Relaxed structures: P4/mbm KAlF4(001) on P63mc ZnO(10-10)

2 cells of KAlF4(001) on 3 of ZnO(10-10), with [100] along [0001]; the film is strained by +4.4% and −2.7% in the plane and +0.0% along its normal. The learned potential PET-MAD placed the film on the substrate, for up to three pairs of terminations. DFT then relaxed up to 6 Å on each side of the interface, with the rest of the substrate held and the rest of the film rigid, and the same atoms of each slab alone.

The interface (12 Al, 48 F, 12 K, 48 O and 48 Zn atoms), relaxed in r2SCAN+rVV10:
168
Lattice="0 5.2019 0 -9.6961 0 0 0 0 53.76" pbc="T T F"
O -8.083 3.217 7.08
O -4.851 3.217 7.08
O -1.619 3.217 7.08
Zn -8.087 5.027 7.404
Zn -4.855 5.027 7.404
Zn -1.623 5.027 7.404
Zn -6.467 2.608 7.882
Zn -3.235 2.608 7.882
Zn -0.003 2.608 7.882
O -6.471 0.644 8.009
O -3.239 0.644 8.009
O -0.007 0.644 8.009
O -6.465 3.235 9.838
O -3.233 3.235 9.838
O -0.001 3.235 9.838
Zn -6.465 5.194 9.911
Zn -3.233 5.194 9.911
Zn -0.001 5.194 9.911
O -8.081 0.644 10.787
O -4.849 0.644 10.787
O -1.617 0.644 10.787
Zn -8.081 2.624 10.756
Zn -4.849 2.624 10.756
Zn -1.617 2.624 10.756
Zn -8.08 0.002 12.642
Zn -4.848 0.002 12.642
Zn -1.616 0.002 12.642
O -8.08 3.228 12.642
O -4.848 3.228 12.642
O -1.616 3.228 12.642
O -6.464 0.627 13.575
O -3.232 0.627 13.575
O 0 0.627 13.575
Zn -6.464 2.603 13.575
Zn -3.232 2.603 13.575
Zn 0 2.603 13.575
Zn -6.464 0.002 15.441
Zn -3.232 0.002 15.441
Zn 0 0.002 15.441
O -6.464 3.228 15.441
O -3.232 3.228 15.441
O 0 3.228 15.441
O -8.08 0.627 16.374
O -4.848 0.627 16.374
O -1.616 0.627 16.374
Zn -8.08 2.603 16.374
Zn -4.848 2.603 16.374
Zn -1.616 2.603 16.374
Zn -8.08 0.002 18.24
Zn -4.848 0.002 18.24
Zn -1.616 0.002 18.24
O -8.08 3.228 18.24
O -4.848 3.228 18.24
O -1.616 3.228 18.24
O -6.464 0.627 19.173
O -3.232 0.627 19.173
O 0 0.627 19.173
Zn -6.464 2.603 19.173
Zn -3.232 2.603 19.173
Zn 0 2.603 19.173
Zn -6.464 0.002 21.039
Zn -3.232 0.002 21.039
Zn 0 0.002 21.039
O -6.464 3.228 21.039
O -3.232 3.228 21.039
O 0 3.228 21.039
O -8.08 0.627 21.972
O -4.848 0.627 21.972
O -1.616 0.627 21.972
Zn -8.08 2.603 21.972
Zn -4.848 2.603 21.972
Zn -1.616 2.603 21.972
Zn -4.866 5.191 23.825
Zn -1.605 5.191 23.824
O -8.075 3.214 23.856
O -4.859 3.214 23.853
O -1.615 3.213 23.853
Zn -8.079 5.199 23.851
O -3.235 0.621 24.695
O -0.009 0.606 24.748
O -6.459 0.604 24.755
Zn -9.692 2.567 24.759
Zn -6.466 2.565 24.781
Zn -3.239 2.582 24.753
Zn -3.238 5.181 26.554
O -6.459 3.173 26.709
O -3.241 3.202 26.678
O -0.005 3.183 26.683
Zn -6.422 5.154 26.669
Zn -0.052 5.162 26.661
O -8.085 0.548 27.38
Zn -8.089 2.398 27.387
Zn -4.84 2.409 27.431
Zn -1.623 2.41 27.365
O -4.811 0.555 27.486
O -1.663 0.561 27.487
K -3.285 4.93 29.598
K -8.14 4.842 29.728
F -8.342 2.267 30.159
F -3.535 2.301 30.169
F -5.703 4.432 30.24
F -0.872 4.439 30.231
F -6.771 1.03 31.708
F -1.924 1.046 31.687
F -4.321 0.548 31.903
F -9.184 0.556 31.913
Al -8.225 2.113 31.942
Al -3.382 2.12 31.935
F -7.3 3.682 32.035
F -2.467 3.694 32.026
Al -5.785 4.689 31.972
Al -0.961 4.696 31.963
F -0.008 3.138 32.219
F -4.865 3.125 32.252
F -8.075 1.956 33.694
F -3.212 1.951 33.687
F -5.845 4.903 33.714
F -1.009 4.896 33.707
K -5.752 2.129 35.015
K -0.904 2.129 35.015
K -8.176 4.73 35.014
K -3.327 4.73 35.014
F -8.178 2.127 36.311
F -3.33 2.127 36.311
F -5.749 4.73 36.31
F -0.901 4.73 36.31
F -9.091 0.539 38.078
F -4.243 0.539 38.078
F -6.669 1.115 38.073
F -1.821 1.115 38.073
Al -8.176 2.128 38.075
Al -3.328 2.128 38.075
F -9.684 3.14 38.077
F -4.836 3.14 38.077
F -7.261 3.717 38.072
F -2.413 3.717 38.072
Al -5.751 4.729 38.075
Al -0.903 4.729 38.075
F -8.174 2.132 39.84
F -3.326 2.132 39.84
F -5.754 4.729 39.84
F -0.906 4.729 39.84
K -5.752 2.129 41.136
K -0.904 2.129 41.136
K -8.176 4.73 41.136
K -3.327 4.73 41.136
F -8.185 2.119 42.436
F -3.337 2.119 42.436
F -5.753 4.734 42.454
F -0.904 4.734 42.454
F -9.118 0.561 44.212
F -4.27 0.561 44.212
F -6.682 1.11 44.214
F -1.834 1.11 44.214
Al -8.183 2.126 44.198
Al -3.335 2.126 44.198
F -9.687 3.139 44.208
F -4.839 3.139 44.208
F -7.249 3.691 44.189
F -2.401 3.691 44.189
Al -5.759 4.726 44.223
Al -0.911 4.726 44.223
F -8.18 2.135 45.97
F -3.332 2.135 45.97
F -5.767 4.718 45.989
F -0.919 4.718 45.989
K -5.757 2.12 46.627
K -0.909 2.12 46.627

The strained slab of P4/mbm KAlF4(001) alone (12 Al, 48 F and 12 K atoms), relaxed in r2SCAN+rVV10:
72
Lattice="0 5.2019 0 -9.6961 0 0 0 0 30.24" pbc="T T F"
K -8.14 4.744 6.599
K -3.292 4.742 6.6
F -8.32 2.142 7.218
F -3.471 2.141 7.217
F -5.706 4.545 7.236
F -0.857 4.544 7.237
F -6.729 1.016 8.831
F -1.881 1.016 8.83
F -9.13 0.482 8.991
F -4.283 0.482 8.99
Al -8.207 2.069 8.972
Al -3.36 2.069 8.972
F -7.287 3.655 8.99
F -2.438 3.654 8.989
Al -5.778 4.663 8.998
Al -0.93 4.663 8.998
F -4.85 3.096 9.173
F -0.002 3.096 9.173
F -8.093 1.997 10.735
F -3.245 1.997 10.735
F -5.839 4.782 10.754
F -0.992 4.782 10.754
K -5.753 2.093 12.053
K -0.905 2.093 12.053
K -8.177 4.694 12.053
K -3.329 4.694 12.053
F -8.179 2.091 13.349
F -3.331 2.091 13.349
F -5.75 4.694 13.349
F -0.902 4.694 13.349
F -9.092 0.503 15.116
F -4.244 0.503 15.116
F -6.67 1.079 15.111
F -1.822 1.079 15.111
Al -8.177 2.092 15.114
Al -3.329 2.092 15.114
F -9.685 3.104 15.115
F -4.837 3.104 15.115
F -7.262 3.681 15.11
F -2.414 3.681 15.11
Al -5.753 4.693 15.114
Al -0.905 4.693 15.114
F -8.175 2.096 16.878
F -3.327 2.096 16.878
F -5.755 4.693 16.879
F -0.907 4.693 16.879
K -5.753 2.093 18.174
K -0.905 2.093 18.174
K -8.177 4.694 18.174
K -3.329 4.694 18.174
F -8.187 2.083 19.475
F -3.338 2.083 19.475
F -5.754 4.698 19.493
F -0.906 4.698 19.493
Al -8.184 2.09 21.237
Al -3.336 2.09 21.237
F -9.688 3.103 21.246
F -4.84 3.103 21.246
F -7.25 3.655 21.228
F -2.402 3.655 21.228
F -9.12 0.525 21.251
F -4.272 0.525 21.251
F -6.683 1.074 21.253
F -1.835 1.074 21.253
Al -5.76 4.69 21.262
Al -0.912 4.69 21.262
F -8.182 2.099 23.008
F -3.333 2.099 23.008
F -5.768 4.683 23.028
F -0.92 4.683 23.028
K -5.759 2.084 23.665
K -0.91 2.084 23.665
